Relaxed structures: Ia-3 In2O3(110) on Ia-3 Sc2O3(110)

1 cell of In2O3(110) on 1 of Sc2O3(110), with [1-1-1] along [1-1-1]; the film is strained by −3.0% and −3.0% in the plane and +3.3% along its normal. The learned potential PET-MAD placed the film on the substrate, for up to three pairs of terminations. DFT then relaxed up to 6 Å on each side of the interface, with the rest of the substrate held and the rest of the film rigid, and the same atoms of each slab alone.

The interface (48 In, 144 O and 48 Sc atoms), relaxed in r2SCAN+rVV10:
240
Lattice="8.5228 0 0 -2.8409 8.0354 0 0 0 56" pbc="T T F"
O 0.885 1.275 7.186
O 0.315 6.831 7.18
O 5.252 0.991 7.27
Sc 4.626 2.942 7.302
O 3.568 4.7 7.343
Sc 7.327 1.28 7.486
O 6.525 3.292 7.499
Sc 1.642 5.369 7.463
O 4.826 7.355 7.542
Sc -1.615 7.319 7.63
Sc 4.08 0.155 8.684
O 0.819 4.048 8.666
O 3.53 2.274 8.824
Sc 4.32 6.022 8.925
Sc 1.431 2.044 8.989
O 6.374 5.714 8.974
O 2.201 6.366 9.092
O 2.016 0.049 9.345
Sc -1.215 3.912 9.285
O -0.637 1.825 9.354
O 4.854 0.717 10.586
Sc 1.647 4.875 10.556
O 4.861 7.302 10.603
O 3.778 4.79 10.673
Sc 4.061 2.735 10.799
Sc -1.639 6.75 10.774
O 1.902 2.85 10.932
O 6.09 3.157 10.857
O -0.4 5.02 10.932
Sc 6.887 1.134 11.024
O 1.902 5.987 12.242
Sc 4.059 6.17 12.242
O -0.671 7.935 12.168
O -0.413 2.155 12.417
Sc 4.261 0 12.49
Sc -1.421 4.018 12.49
O 6.095 5.88 12.564
Sc 1.623 1.865 12.739
O 3.78 2.048 12.739
O 6.353 0.101 12.812
Sc -1.218 6.888 13.982
O 6.095 3.023 14.066
O -0.413 4.885 14.14
O 3.78 5.217 14.072
Sc 7.305 1.291 14.23
Sc 1.623 5.309 14.23
O 1.902 3.248 14.32
O 0.818 0.727 14.394
O 0.818 7.311 14.388
Sc 4.059 3.157 14.478
O 3.659 8.032 15.648
Sc 6.9 4.161 15.721
O -2.17 6.255 15.721
O 3.512 1.679 15.896
Sc 1.421 2.009 15.97
O -0.671 2.338 16.044
Sc 4.261 6.027 15.97
O 2.17 5.798 16.218
Sc 1.623 7.892 16.218
O 4.864 4.021 16.292
Sc 7.305 0.861 17.461
O 2.023 3.291 17.546
O 0.939 0.77 17.62
O -0.818 4.742 17.551
Sc 4.059 2.727 17.709
Sc -1.623 6.744 17.709
O 0.413 7.168 17.799
O 5.269 0.995 17.873
O 4.743 6.836 17.868
Sc 1.218 5.165 17.958
O 5.01 3.917 19.127
O 7.584 1.969 19.201
Sc 1.218 2.152 19.201
Sc 4.261 0 19.449
Sc -1.421 4.018 19.449
O 2.428 6.173 19.375
O 3.254 1.862 19.523
Sc 4.464 5.883 19.698
O -1.902 6.066 19.698
O 0.671 4.119 19.771
Sc 4.464 2.87 20.941
O 0.939 1.2 21.03
O 0.413 7.04 21.025
O 5.269 0.867 21.099
Sc 7.305 1.291 21.189
Sc 1.623 5.309 21.189
O 6.5 3.294 21.347
O 4.743 7.266 21.279
O 3.659 4.745 21.353
Sc -1.623 7.174 21.437
O 0.817 4.012 22.596
Sc 4.058 0.142 22.671
O 3.509 2.233 22.67
O 6.355 5.698 22.847
Sc 1.422 2.008 22.92
Sc 4.261 6.027 22.919
O 2.171 6.356 22.988
O 2.022 0.003 23.24
O 7.855 1.784 23.166
Sc -1.213 3.876 23.166
Sc 1.628 4.88 24.401
O 4.873 0.729 24.491
O 4.861 7.31 24.489
Sc 4.063 2.731 24.65
O 3.783 4.785 24.558
O 6.098 3.151 24.743
Sc -1.626 6.74 24.65
O 1.909 2.823 24.812
O -0.413 5.011 24.818
Sc 6.905 1.152 24.896
O -0.677 7.958 26.048
O 1.906 6.009 26.094
Sc 4.061 6.173 26.135
O -0.4 2.164 26.288
Sc 4.265 0.005 26.377
Sc -1.414 4.014 26.375
O 6.068 5.846 26.434
Sc 1.625 1.873 26.629
O 3.782 2.04 26.618
O 6.342 0.085 26.707
In -1.235 6.892 27.932
O 6.119 3.056 28.002
O -0.411 4.876 28.047
O 3.811 5.276 28.019
In 7.28 1.261 28.197
In 1.636 5.32 28.174
O 0.829 0.755 28.33
O 1.91 3.219 28.254
O 0.865 7.372 28.321
In 4.082 3.137 28.438
O 6.492 0.012 29.709
In 6.951 4.182 29.766
O -2.121 6.285 29.772
O 3.515 1.695 29.966
In 1.423 2.015 30.018
In 4.257 6.023 30.02
O -0.673 2.336 30.081
O 4.875 4.007 30.347
O 2.119 5.758 30.275
In 1.57 7.875 30.281
In 7.285 0.882 31.606
O 0.934 0.777 31.741
O 2.012 3.265 31.711
O -0.85 4.696 31.725
In 4.086 2.765 31.867
In -1.634 6.73 31.871
O 5.247 0.978 32.029
O 4.713 6.785 32.012
O 0.419 7.165 31.992
In 1.247 5.156 32.136
O 4.995 3.919 33.384
O 7.571 1.911 33.459
In 1.216 2.101 33.459
In 4.262 0 33.715
In -1.421 4.017 33.714
O 2.422 6.173 33.653
O 3.26 1.863 33.775
O 0.686 4.115 34.044
In 4.465 5.933 33.968
O -1.889 6.123 33.97
In 4.436 2.879 35.303
O 5.257 0.87 35.445
O 0.967 1.246 35.423
O 0.434 7.05 35.411
In 7.314 1.303 35.569
In 1.595 5.268 35.569
O 6.535 3.336 35.714
O 3.662 4.768 35.725
O 4.751 7.254 35.69
In -1.606 7.149 35.833
O 0.812 4.028 37.094
In 4.105 0.161 37.166
O 3.563 2.268 37.167
In 1.421 2.009 37.422
O 6.35 5.702 37.361
In 4.26 6.027 37.422
O 2.17 6.349 37.484
O 7.802 1.749 37.679
In -1.264 3.856 37.678
O -0.812 8.024 37.752
In 1.605 4.903 39.013
O 4.828 0.682 39.132
O 4.86 7.284 39.12
O 3.772 4.798 39.153
In 4.05 2.714 39.277
In -1.595 6.784 39.276
O 1.874 2.771 39.422
O 6.108 3.147 39.4
O -0.434 5.002 39.434
In 6.928 1.138 39.543
O -0.687 7.936 40.801
O 1.889 5.928 40.876
In 4.057 6.118 40.876
In 4.261 -0.001 41.131
O -0.419 2.155 41.07
In -1.42 4.018 41.132
O 6.101 5.88 41.192
In 1.624 1.916 41.386
O 3.793 2.106 41.387
O 6.368 0.098 41.461
In -1.246 6.897 42.72
O 6.116 3.032 42.828
O 3.808 5.264 42.84
O -0.425 4.888 42.862
In 7.276 1.25 42.986
In 1.633 5.321 42.986
O 0.821 0.75 43.142
O 1.91 3.236 43.107
O 0.853 7.354 43.131
In 4.076 3.131 43.25
O 6.472 0.032 44.501
In 6.941 4.185 44.564
O -2.127 6.294 44.569
O 3.519 1.685 44.787
In 1.435 2.011 44.827
In 4.254 6.035 44.794
O -0.655 2.345 44.884
O 2.116 5.755 45.126
In 1.572 7.863 45.076
O 4.867 4.011 45.185
In 7.301 0.927 46.417
O 0.949 0.765 46.52
O -0.846 4.717 46.49
O 2.058 3.274 46.554
In 4.087 2.777 46.744
In -1.637 6.727 46.694
O 4.679 6.827 46.736
O 5.25 1.021 46.828
O 0.445 7.119 46.815
In 1.256 5.146 47.061
In 1.175 2.14 48.242
O 7.596 1.88 48.305
O 4.968 3.863 48.302
In 4.277 0.027 48.431
In 7.086 3.973 48.429
In 4.475 5.863 48.576
O 3.113 1.625 48.7
O 2.486 6.333 48.667
O 0.625 4.106 48.836
O -2 6.096 48.781

The strained slab of Ia-3 In2O3(110) alone (48 In and 72 O atoms), relaxed in r2SCAN+rVV10:
120
Lattice="8.5228 0 0 -2.8409 8.0354 0 0 0 34.56" pbc="T T F"
O 5.988 2.804 6.829
O 3.774 5.319 6.946
O 0.695 0.704 7.006
O -0.463 5.023 6.958
In -1.063 7.023 7.071
In 7.274 1.298 7.191
O 1.971 3.252 7.23
In 1.648 5.313 7.18
O 0.971 7.36 7.182
In 4.052 3.214 7.372
O 6.496 0.011 8.594
In 6.959 4.207 8.583
O -2.132 6.334 8.728
O 3.507 1.674 8.867
In 1.435 2.041 8.858
In 4.261 6.022 8.91
O -0.653 2.363 8.966
O 4.928 3.999 9.244
In 1.581 7.881 9.184
O 2.135 5.79 9.254
In 7.295 0.886 10.515
O 0.929 0.793 10.598
O 2.018 3.264 10.613
O -0.859 4.691 10.607
In 4.085 2.765 10.764
In -1.637 6.735 10.797
O 5.257 0.983 10.923
O 4.705 6.797 10.92
O 0.409 7.178 10.908
In 1.23 5.15 11.051
O 4.996 3.917 12.284
O 7.571 1.909 12.359
In 1.217 2.099 12.359
In -1.42 4.015 12.614
O 2.423 6.171 12.553
In 1.421 8.034 12.615
O 3.26 1.861 12.675
O 0.686 4.114 12.944
In 4.466 5.932 12.869
O -1.888 6.122 12.87
In 4.437 2.877 14.203
O 5.258 0.869 14.346
O 0.968 1.245 14.324
O 0.435 7.048 14.312
In 7.315 1.301 14.469
In 1.595 5.266 14.469
O 6.536 3.334 14.614
O 3.663 4.766 14.626
O 4.751 7.252 14.59
In -1.605 7.147 14.733
O 0.813 4.027 15.994
In 4.106 0.159 16.067
O 3.564 2.266 16.067
In 1.422 2.007 16.323
O 6.35 5.7 16.262
In 4.261 6.025 16.323
O 2.171 6.348 16.384
O 7.803 1.747 16.579
In -1.264 3.855 16.579
O -0.811 8.023 16.652
In 1.606 4.901 17.913
O 4.828 0.68 18.032
O 4.86 7.282 18.02
O 3.773 4.796 18.054
In 4.051 2.713 18.177
In -1.595 6.782 18.177
O 1.874 2.769 18.322
O 6.109 3.145 18.3
O -0.433 5 18.334
In 6.928 1.137 18.443
O -0.686 7.935 19.701
O 1.889 5.927 19.776
In 4.058 6.117 19.776
O -0.418 2.154 19.971
In -1.42 4.016 20.032
In 1.421 8.033 20.031
O 6.101 5.878 20.092
In 1.625 1.914 20.286
O 3.794 2.104 20.287
O 6.368 0.096 20.361
In -1.245 6.895 21.62
O 6.117 3.03 21.729
O 3.809 5.263 21.741
O -0.424 4.886 21.763
In 7.277 1.248 21.886
In 1.633 5.319 21.886
O 0.822 0.749 22.043
O 1.91 3.234 22.007
O 0.854 7.352 22.031
In 4.077 3.13 22.15
O 6.473 0.03 23.401
In 6.941 4.184 23.464
O -2.127 6.292 23.469
O 3.52 1.683 23.687
In 1.436 2.009 23.727
In 4.255 6.034 23.694
O -0.654 2.343 23.784
O 2.116 5.753 24.026
In 1.573 7.862 23.977
O 4.867 4.009 24.085
In 7.302 0.926 25.317
O 0.95 0.764 25.42
O -0.846 4.715 25.39
O 2.059 3.272 25.455
In 4.088 2.776 25.644
In -1.637 6.725 25.595
O 4.679 6.825 25.636
O 5.251 1.02 25.729
O 0.446 7.117 25.715
In 1.256 5.144 25.961
In 1.175 2.139 27.142
O 7.597 1.878 27.206
O 4.968 3.861 27.202
In 4.277 0.025 27.332
In 7.087 3.971 27.329
In 4.476 5.861 27.476
O 3.114 1.623 27.601
O 2.487 6.332 27.568
O 0.625 4.105 27.736
O -1.999 6.095 27.681

The interface (48 In, 144 O and 48 Sc atoms), relaxed in r2SCAN+rVV10:
240
Lattice="8.5228 0 0 -2.8409 8.0354 0 0 0 56" pbc="T T F"
O 5.066 3.939 7.137
O 7.678 1.97 7.218
O 3.161 1.71 7.37
Sc 1.154 2.233 7.391
O 2.603 6.439 7.352
Sc 7.046 3.997 7.56
Sc 1.405 8.003 7.573
O 0.702 4.106 7.699
Sc 4.493 5.791 7.726
O -1.932 6.009 7.72
Sc 4.391 2.844 8.731
O 5.226 0.878 9.024
O 0.933 1.186 9.046
Sc 1.641 5.304 9.04
O 0.416 7.025 8.966
Sc 7.297 1.265 9.123
O 6.461 3.25 9.327
O 3.645 4.728 9.27
O 4.749 7.262 9.284
Sc -1.66 7.117 9.373
O 0.826 4.019 10.53
O 3.503 2.229 10.604
Sc 4.036 0.143 10.667
O 6.346 5.679 10.814
Sc 1.421 2.01 10.905
Sc 4.25 6.023 10.889
O 2.167 6.352 10.929
O 7.85 1.783 11.129
Sc -1.213 3.865 11.128
O -0.802 8.019 11.199
O 4.864 0.724 12.441
Sc 1.623 4.879 12.351
O 4.864 7.308 12.436
O 3.78 4.787 12.51
Sc 4.059 2.727 12.6
Sc -1.623 6.744 12.6
O 6.095 3.15 12.689
Sc 6.9 1.148 12.848
O 1.902 2.818 12.758
O -0.413 5.013 12.763
O -0.671 7.935 14.017
O 1.902 5.987 14.091
Sc 4.059 6.17 14.091
Sc 4.261 0 14.339
O -0.413 2.155 14.265
Sc -1.421 4.018 14.339
O 6.095 5.88 14.413
Sc 1.623 1.865 14.588
O 3.78 2.048 14.588
O 6.353 0.101 14.661
Sc -1.218 6.888 15.831
O 6.095 3.023 15.915
O 3.78 5.217 15.92
O -0.413 4.885 15.989
Sc 7.305 1.291 16.079
Sc 1.623 5.309 16.079
O 0.818 0.727 16.243
O 1.902 3.248 16.169
O 0.818 7.311 16.237
Sc 4.059 3.157 16.327
O 3.659 8.032 17.497
Sc 6.9 4.161 17.57
O -2.17 6.255 17.57
O 3.512 1.679 17.745
Sc 1.421 2.009 17.819
Sc 4.261 6.027 17.819
O -0.671 2.338 17.892
O 4.864 4.021 18.141
O 2.17 5.798 18.067
Sc 1.623 7.892 18.067
Sc 7.305 0.861 19.31
O 2.023 3.291 19.395
O -0.818 4.742 19.4
O 0.939 0.77 19.468
Sc 4.059 2.727 19.558
Sc -1.623 6.744 19.558
O 0.413 7.168 19.648
O 5.269 0.995 19.722
O 4.743 6.836 19.717
Sc 1.218 5.165 19.807
O 7.584 1.969 21.05
Sc 1.218 2.152 21.05
O 5.01 3.917 20.976
O 2.428 6.173 21.224
Sc 4.261 0 21.298
Sc -1.421 4.018 21.298
O 3.254 1.862 21.372
Sc 4.464 5.883 21.546
O -1.902 6.066 21.547
O 0.671 4.119 21.62
Sc 4.464 2.871 22.778
O 5.269 0.869 22.94
O 0.936 1.195 22.871
O 0.413 7.042 22.867
Sc 7.304 1.291 23.026
Sc 1.626 5.312 23.025
O 4.743 7.269 23.114
O 6.498 3.29 23.187
O 3.66 4.747 23.192
Sc -1.624 7.175 23.273
O 0.816 4.012 24.434
Sc 4.06 0.142 24.512
O 3.507 2.232 24.51
O 6.355 5.702 24.68
Sc 1.418 2.008 24.76
Sc 4.261 6.033 24.758
O 2.168 6.356 24.835
O 7.855 1.783 25.011
Sc -1.216 3.877 25.003
O 2.027 0.006 25.093
Sc 1.614 4.873 26.236
O 4.888 0.731 26.321
O 4.884 7.322 26.321
O 3.78 4.758 26.362
Sc 4.063 2.732 26.477
Sc -1.618 6.752 26.483
O 1.897 2.831 26.636
O 6.092 3.136 26.561
O -0.407 5.041 26.638
Sc 6.902 1.139 26.732
O 1.879 5.919 28.024
In 4.053 6.12 28.049
O -0.698 7.918 27.951
O -0.447 2.117 28.195
In 7.098 4.006 28.292
O 6.099 5.881 28.338
In 1.411 8.03 28.283
In 1.608 1.902 28.54
O 3.797 2.114 28.505
O 6.36 0.097 28.606
In -1.252 6.889 29.862
O 6.111 3.026 29.974
O -0.424 4.876 30.01
O 3.806 5.248 29.992
In 7.266 1.235 30.129
In 1.629 5.315 30.124
O 1.901 3.228 30.247
O 0.815 0.744 30.284
O 0.844 7.348 30.276
In 4.07 3.114 30.383
In 6.941 4.167 31.716
O -2.129 6.279 31.719
O 3.642 8.03 31.651
O 3.506 1.676 31.912
In 1.411 2 31.972
O -0.683 2.317 32.035
In 4.253 6.01 31.977
O 2.112 5.75 32.231
In 1.565 7.862 32.233
O 4.866 3.991 32.302
In 7.278 0.87 33.556
O 0.922 0.766 33.697
O 2.01 3.252 33.663
O -0.864 4.685 33.675
In 4.077 2.752 33.819
In -1.641 6.718 33.82
O 0.417 7.15 33.943
O 5.239 0.97 33.977
O 4.705 6.774 33.965
In 1.237 5.141 34.086
O 4.986 3.904 35.344
O 7.561 1.896 35.419
In 1.207 2.086 35.419
O 2.413 6.159 35.613
O 3.25 1.848 35.735
In 7.093 4.002 35.674
In 1.411 8.021 35.675
In 4.456 5.919 35.929
O -1.898 6.109 35.93
O 0.677 4.101 36.004
In 4.427 2.864 37.263
O 5.248 0.856 37.406
O 0.958 1.232 37.384
O 0.425 7.035 37.371
In 7.305 1.289 37.529
In 1.585 5.253 37.529
O 6.526 3.322 37.674
O 3.653 4.754 37.685
O 4.741 7.239 37.65
In -1.615 7.134 37.793
In 4.096 0.146 39.127
O 3.554 2.253 39.127
O 0.803 4.014 39.054
O 6.34 5.687 39.321
In 1.412 1.994 39.383
In 4.251 6.013 39.382
O 2.161 6.335 39.444
O 7.793 1.734 39.639
In -1.273 3.842 39.639
O -0.821 8.01 39.712
In 1.596 4.888 40.973
O 4.818 0.667 41.092
O 3.763 4.784 41.114
O 4.85 7.27 41.08
In 4.041 2.7 41.237
In -1.605 6.769 41.236
O 1.865 2.756 41.382
O 6.099 3.132 41.36
O -0.443 4.988 41.394
In 6.919 1.124 41.503
O 1.88 5.914 42.836
In 4.048 6.104 42.836
O -0.696 7.922 42.761
O -0.428 2.141 43.03
In 7.093 4.003 43.092
In 1.411 8.02 43.091
O 6.091 5.866 43.152
In 1.615 1.901 43.346
O 3.784 2.091 43.347
O 6.359 0.083 43.421
In -1.239 6.885 44.652
O 6.099 3.014 44.786
O -0.418 4.857 44.802
O 3.807 5.236 44.786
In 7.269 1.234 44.94
In 1.629 5.3 44.905
O 0.811 0.735 45.095
O 1.903 3.206 45.109
O 0.846 7.343 45.096
In 4.06 3.111 45.191
O -2.146 6.242 46.448
O 6.426 0.001 46.463
In 6.932 4.155 46.525
O 3.482 1.634 46.739
In 1.399 1.959 46.849
O -0.671 2.329 46.839
In 4.253 6.014 46.793
O 2.124 5.708 46.973
O 4.859 3.992 47.112
In 1.552 7.829 47.119
In 7.301 0.788 48.34
O 0.859 0.752 48.484
In 4.082 2.703 48.526
O -0.986 4.675 48.533
In -1.657 6.725 48.519
In 1.057 5.017 48.64
O 2.137 3.296 48.689
O 4.734 6.714 48.761
O 0.459 7.014 48.758
O 5.363 1.192 48.88

The strained slab of Ia-3 In2O3(110) alone (48 In and 72 O atoms), relaxed in r2SCAN+rVV10:
120
Lattice="8.5228 0 0 -2.8409 8.0354 0 0 0 34.56" pbc="T T F"
O -0.634 7.925 6.83
O 1.991 5.944 6.882
O -0.271 2.386 6.955
O 6.022 5.699 6.977
In 4.039 6.169 7.082
In 4.27 0.023 7.228
In 7.079 3.975 7.239
O 6.389 0.128 7.375
In 1.657 1.854 7.423
O 3.76 2.106 7.368
In -1.265 6.893 8.601
O 6.104 2.987 8.829
O -0.456 4.918 8.842
In 7.266 1.225 8.92
O 3.836 5.214 8.92
In 1.628 5.31 8.965
O 0.774 0.73 9.109
O 1.882 3.237 9.139
In 4.052 3.075 9.243
O 0.837 7.322 9.171
O -2.126 6.283 10.534
O 3.647 8.03 10.481
In 6.94 4.175 10.583
O 3.486 1.658 10.779
In 1.395 1.994 10.832
O -0.692 2.319 10.877
In 4.258 6.002 10.863
O 2.119 5.741 11.093
In 1.572 7.852 11.096
O 4.881 3.97 11.161
In 7.276 0.87 12.411
O 2.008 3.252 12.518
O -0.865 4.684 12.53
O 0.921 0.766 12.552
In 4.076 2.751 12.674
In -1.642 6.717 12.675
O 5.238 0.97 12.832
O 4.704 6.774 12.82
O 0.416 7.15 12.798
In 1.235 5.141 12.941
O 4.984 3.904 14.199
O 7.56 1.896 14.274
In 1.206 2.086 14.274
In 7.091 4.002 14.529
O 2.411 6.158 14.468
In 1.41 8.021 14.53
O 3.249 1.848 14.59
In 4.455 5.919 14.784
O -1.899 6.109 14.785
O 0.675 4.101 14.859
In 4.426 2.864 16.118
O 0.956 1.232 16.239
O 0.423 7.035 16.226
O 5.246 0.856 16.261
In 7.304 1.288 16.384
In 1.584 5.253 16.384
O 6.525 3.321 16.529
O 3.651 4.753 16.541
O 4.74 7.239 16.505
In -1.616 7.134 16.648
O 0.802 4.013 17.909
In 4.095 0.146 17.981
O 3.553 2.253 17.982
In 1.411 1.994 18.238
O 6.339 5.687 18.176
In 4.249 6.012 18.237
O 2.16 6.335 18.299
O 7.792 1.734 18.494
In -1.275 3.841 18.493
O -0.822 8.01 18.567
In 1.594 4.888 19.828
O 4.817 0.667 19.947
O 4.849 7.269 19.935
O 3.762 4.783 19.968
In 4.04 2.7 20.092
In -1.606 6.769 20.091
O 1.863 2.756 20.237
O 6.098 3.132 20.215
O -0.444 4.987 20.249
In 6.917 1.123 20.358
O -0.698 7.921 21.616
O 1.878 5.914 21.691
In 4.046 6.104 21.691
O -0.43 2.141 21.885
In 7.092 4.003 21.947
In 1.41 8.02 21.946
O 6.09 5.865 22.007
In 1.614 1.901 22.2
O 3.782 2.091 22.202
O 6.357 0.083 22.276
In -1.24 6.885 23.507
O 6.098 3.014 23.641
O 3.806 5.235 23.641
O -0.42 4.856 23.657
In 7.268 1.234 23.795
In 1.628 5.3 23.76
O 0.809 0.735 23.95
In 4.058 3.111 24.046
O 1.902 3.206 23.963
O 0.845 7.343 23.951
O 6.425 0.001 25.318
O -2.147 6.242 25.303
In 6.931 4.155 25.38
O 3.48 1.634 25.594
In 4.252 6.014 25.648
In 1.397 1.959 25.704
O -0.672 2.329 25.694
O 2.122 5.708 25.828
O 4.857 3.991 25.967
In 1.551 7.829 25.974
In 7.299 0.788 27.194
O 0.858 0.752 27.339
In 4.081 2.703 27.381
O -0.988 4.675 27.388
In -1.659 6.725 27.374
O 2.136 3.295 27.544
In 1.055 5.017 27.495
O 4.733 6.714 27.616
O 0.457 7.014 27.612
O 5.361 1.192 27.735

The interface (48 In, 144 O and 48 Sc atoms), relaxed in r2SCAN+rVV10:
240
Lattice="8.5228 0 0 -2.8409 8.0354 0 0 0 56" pbc="T T F"
O 5.066 3.939 7.086
O 7.678 1.97 7.167
O 3.161 1.71 7.319
Sc 1.154 2.233 7.34
O 2.603 6.439 7.301
Sc 7.046 3.997 7.509
Sc 1.405 8.003 7.522
O 0.702 4.106 7.648
Sc 4.493 5.791 7.675
O -1.932 6.009 7.669
Sc 4.391 2.844 8.68
O 0.416 7.025 8.915
O 5.226 0.878 8.973
O 0.933 1.186 8.995
Sc 1.641 5.304 8.989
Sc 7.297 1.265 9.072
O 3.645 4.728 9.218
O 4.749 7.262 9.233
O 6.461 3.25 9.276
Sc -1.66 7.117 9.322
O 0.826 4.019 10.479
Sc 4.036 0.143 10.616
O 3.503 2.229 10.553
O 6.346 5.679 10.763
Sc 4.25 6.023 10.838
Sc 1.421 2.01 10.854
O 2.167 6.352 10.878
O 7.85 1.783 11.078
Sc -1.213 3.865 11.077
O -0.802 8.019 11.148
Sc 1.623 4.879 12.3
O 4.864 0.724 12.39
O 4.864 7.308 12.385
Sc 4.059 2.727 12.548
O 3.78 4.787 12.459
Sc -1.623 6.744 12.548
O 6.095 3.15 12.638
O 1.902 2.818 12.707
O -0.413 5.013 12.712
Sc 6.9 1.148 12.797
O 1.902 5.987 14.04
Sc 4.059 6.17 14.04
O -0.671 7.935 13.966
O -0.413 2.155 14.214
Sc 4.261 0 14.288
Sc -1.421 4.018 14.288
O 6.095 5.88 14.362
Sc 1.623 1.865 14.537
O 3.78 2.048 14.537
O 6.353 0.101 14.61
Sc -1.218 6.888 15.78
O 6.095 3.023 15.864
O -0.413 4.885 15.938
O 3.78 5.217 15.869
Sc 7.305 1.291 16.028
Sc 1.623 5.309 16.028
O 1.902 3.248 16.118
O 0.818 0.727 16.191
O 0.818 7.311 16.186
Sc 4.059 3.157 16.276
O 3.659 8.032 17.445
Sc 6.9 4.161 17.519
O -2.17 6.255 17.519
O 3.512 1.679 17.694
Sc 1.421 2.009 17.768
O -0.671 2.338 17.841
Sc 4.261 6.027 17.768
O 2.17 5.798 18.016
Sc 1.623 7.892 18.016
O 4.864 4.021 18.09
Sc 7.305 0.861 19.259
O 2.023 3.291 19.344
O -0.818 4.742 19.349
O 0.939 0.77 19.417
Sc 4.059 2.727 19.507
Sc -1.623 6.744 19.507
O 0.413 7.168 19.597
O 5.269 0.995 19.671
O 4.743 6.836 19.666
Sc 1.218 5.165 19.756
O 5.01 3.917 20.925
O 7.584 1.969 20.999
Sc 1.218 2.152 20.999
Sc 4.261 0 21.247
Sc -1.421 4.018 21.247
O 2.428 6.173 21.173
O 3.254 1.862 21.321
Sc 4.464 5.883 21.495
O -1.902 6.066 21.495
O 0.671 4.119 21.569
Sc 4.457 2.87 22.74
O 0.946 1.191 22.814
O 0.409 7.054 22.831
O 5.256 0.865 22.925
Sc 7.302 1.276 22.971
Sc 1.628 5.321 22.98
O 4.736 7.268 23.028
O 6.497 3.279 23.098
O 3.642 4.75 23.133
Sc -1.636 7.169 23.218
O 0.856 3.996 24.399
Sc 4.022 0.145 24.506
O 3.504 2.231 24.481
O 6.355 5.692 24.601
Sc 1.409 1.984 24.7
Sc 4.247 6.052 24.714
O 2.126 6.389 24.822
O 7.875 1.762 24.938
Sc -1.208 3.858 24.881
O -0.823 8.034 25.057
O 4.94 7.378 26.102
O 6.055 3.04 26.226
O 3.678 4.784 26.231
Sc 1.555 4.856 26.199
Sc 4.059 2.787 26.445
Sc -1.665 6.74 26.407
O 4.702 0.738 26.51
Sc 6.783 0.996 26.631
O -0.49 4.979 26.584
O 1.887 2.741 26.672
O -0.631 7.896 27.994
In 6.768 3.953 28.077
O 1.757 5.662 28.105
O 7.665 2.022 28.239
In 3.944 5.633 28.243
O 6.004 5.965 28.229
In 1.21 1.68 28.348
O 4.643 3.506 28.437
O 3.592 7.711 28.43
In 1.454 7.805 28.448
O 1.924 2.916 29.828
O -0.814 4.572 29.877
In -1.399 6.731 29.855
O 4.871 1.2 30.047
In 6.976 0.842 30.102
In 1.317 4.939 30.115
O 0.57 0.573 30.175
In 4.007 3.07 30.399
O 3.446 5.186 30.374
O 0.655 6.949 30.391
In 1.114 2.023 31.712
O 7.466 2.108 31.809
O -2.107 6.232 31.813
O 3.537 7.667 31.817
In 4.305 0.132 31.944
In -1.322 4.195 31.971
O 3.152 1.92 32.127
O 5.15 3.772 32.103
O 0.854 4.155 32.11
In 4.312 5.78 32.233
O 0.564 7.016 33.478
In 7.184 0.798 33.553
O 0.829 0.988 33.553
O 3.137 4.761 33.747
In 4.138 2.899 33.809
In -1.543 6.917 33.808
O 5.14 1.036 33.869
O -1.075 4.811 34.064
In 1.093 5.001 34.062
O 4.873 6.819 34.138
In 3.963 0.02 35.397
O 7.433 1.652 35.517
O 3.143 2.028 35.539
O 5.125 3.885 35.505
In 1.085 1.596 35.663
In 3.964 5.667 35.663
O 0.808 3.68 35.784
O 1.897 6.166 35.819
O -0.977 7.598 35.807
In 7.164 3.785 35.927
O 4.747 6.906 37.188
O 4.836 0.631 37.261
In 4.294 2.738 37.26
In 6.978 0.89 37.516
In 1.299 4.907 37.516
O -0.791 5.232 37.455
O 3.388 4.585 37.578
O 0.597 1.15 37.773
O 6.37 2.91 37.846
In -1.7 7.078 37.772
In 3.954 6.032 39.107
O 3.572 2.217 39.226
O 0.699 3.65 39.214
O 1.786 6.136 39.247
In 4.349 0.184 39.371
In -1.369 4.151 39.37
O 6.526 0.128 39.516
O 5.992 5.932 39.528
O -0.55 7.787 39.494
In 1.472 1.761 39.637
O 6.246 2.998 40.895
In 1.502 4.816 40.969
O 3.67 5.006 40.97
O 0.296 0.743 41.164
In 4.138 2.9 41.225
In -1.544 6.917 41.226
O -0.542 5.054 41.286
O 4.607 0.793 41.481
In 6.775 0.983 41.479
O 2.032 2.801 41.555
In 6.804 4.038 42.814
O 1.751 5.67 42.934
O -0.557 7.902 42.922
O 5.984 6.046 42.956
In 1.123 1.649 43.08
In 3.926 5.613 43.08
O 7.578 2.148 43.236
O 4.705 3.58 43.224
O 3.649 7.698 43.201
In 1.482 7.803 43.344
O 1.928 2.867 44.595
O -0.837 4.64 44.663
In -1.382 6.749 44.658
In 6.965 0.888 44.921
O 4.88 1.214 44.881
In 1.304 4.899 44.888
O 0.532 0.554 44.978
In 3.987 3.071 45.17
O 3.443 5.179 45.22
O 0.692 6.923 45.279
In 1.098 1.972 46.511
O 7.451 2.134 46.613
O -2.118 6.217 46.584
O 3.5 7.66 46.648
In 4.312 0.121 46.838
O 0.88 4.107 46.83
In -1.327 4.207 46.788
O 3.149 1.878 46.922
O 5.113 3.815 46.909
In 4.303 5.788 47.155
In 7.225 0.758 48.336
O 0.803 1.019 48.399
O 0.591 7.071 48.396
In 4.123 2.872 48.525
In -1.528 6.961 48.523
In 1.084 5.071 48.67
O 5.287 1.274 48.794
O 3.073 4.601 48.761
O -0.964 4.838 48.875
O 4.934 6.828 48.929
